Relaxed structures: BiI3 on HfNBr

In the stack, the two sheets are strained by up to about 3% to share a cell.

The stack (Bi6Br26Hf26I18N26), relaxed in r2SCAN+rVV10:
102
Lattice="13.0507 0 0 -6.5254 11.3022 0 0 0 27.8142" pbc="T T F"
Br 2.008 0.58 7.01
Br 11.544 1.449 7.009
Br 8.031 2.318 7.009
Br 4.518 3.188 7.009
Br 1.004 4.057 7.01
Br -2.51 4.926 7.009
Br 7.027 5.796 7.009
Br 3.514 6.665 7.009
Br 0 7.535 7.009
Br -3.514 8.404 7.009
Br 6.024 9.273 7.01
Br 2.51 10.143 7.01
Br -1.004 11.013 7.009
Hf 0 0 8.976
Hf 9.537 0.87 8.977
Hf 6.023 1.739 8.977
Hf 2.51 2.608 8.977
Hf -1.004 3.478 8.976
Hf 8.533 4.347 8.977
Hf 5.019 5.217 8.977
Hf 1.506 6.086 8.977
Hf -2.008 6.955 8.977
Hf 7.529 7.824 8.976
Hf 4.015 8.694 8.976
Hf 0.501 9.563 8.976
Hf -3.011 10.433 8.976
N 7.529 0.289 9.402
N 4.016 1.159 9.403
N 0.502 2.029 9.401
N 10.039 2.898 9.402
N 6.525 3.767 9.403
N 3.011 4.637 9.403
N -0.502 5.507 9.402
N 9.036 6.376 9.403
N 5.522 7.245 9.403
N 2.007 8.115 9.402
N -1.506 8.983 9.403
N -5.019 9.853 9.402
N 4.517 10.722 9.401
N 0.001 -0.001 11.12
N 9.536 0.87 11.122
N 6.024 1.739 11.124
N 2.512 2.608 11.123
N -1.004 3.479 11.12
N 8.532 4.348 11.124
N 5.019 5.216 11.124
N 1.506 6.086 11.124
N -2.007 6.956 11.124
N 7.529 7.823 11.123
N 4.015 8.693 11.122
N 0.501 9.563 11.123
N -3.011 10.433 11.123
Hf 7.529 0.289 11.55
Hf 0.502 2.029 11.546
Hf 10.039 2.899 11.548
Hf -0.502 5.506 11.55
Hf 5.521 7.245 11.55
Hf 2.008 8.114 11.55
Hf -5.02 9.853 11.548
Hf 4.517 10.723 11.546
Hf 4.016 1.159 11.55
Hf 6.525 3.768 11.551
Hf 3.011 4.637 11.551
Hf 9.036 6.376 11.551
Hf -1.506 8.984 11.551
Br 2.004 0.572 13.512
Br 11.551 1.449 13.499
Br 8.037 2.321 13.521
Br 4.517 3.184 13.527
Br 1.008 4.052 13.513
Br -2.503 4.924 13.519
Br 7.026 5.798 13.528
Br 3.511 6.67 13.523
Br 0.001 7.535 13.531
Br -3.517 8.401 13.521
Br 6.015 9.278 13.508
Br 2.508 10.15 13.512
Br -1.006 11.012 13.525
I 2.515 1.449 17.189
I 6.832 1.393 17.183
I 11.154 1.44 17.201
I 0.305 5.168 17.19
I 4.636 5.207 17.182
I 9.033 5.21 17.185
I 6.844 8.927 17.193
I -1.889 8.978 17.182
I 2.513 8.968 17.191
Bi 4.662 0.169 19.006
Bi 9.01 0.17 19.009
Bi -1.866 3.94 19.008
Bi 2.486 3.937 19.006
Bi -4.041 7.705 19.007
Bi 4.659 7.703 19.007
I 0.311 2.713 20.823
I 4.633 2.667 20.823
I 9.037 2.665 20.824
I -1.891 6.433 20.825
I 2.513 6.435 20.824
I 6.836 6.48 20.824
I -4.014 10.2 20.824
I 0.309 10.247 20.824
I 4.633 10.201 20.823
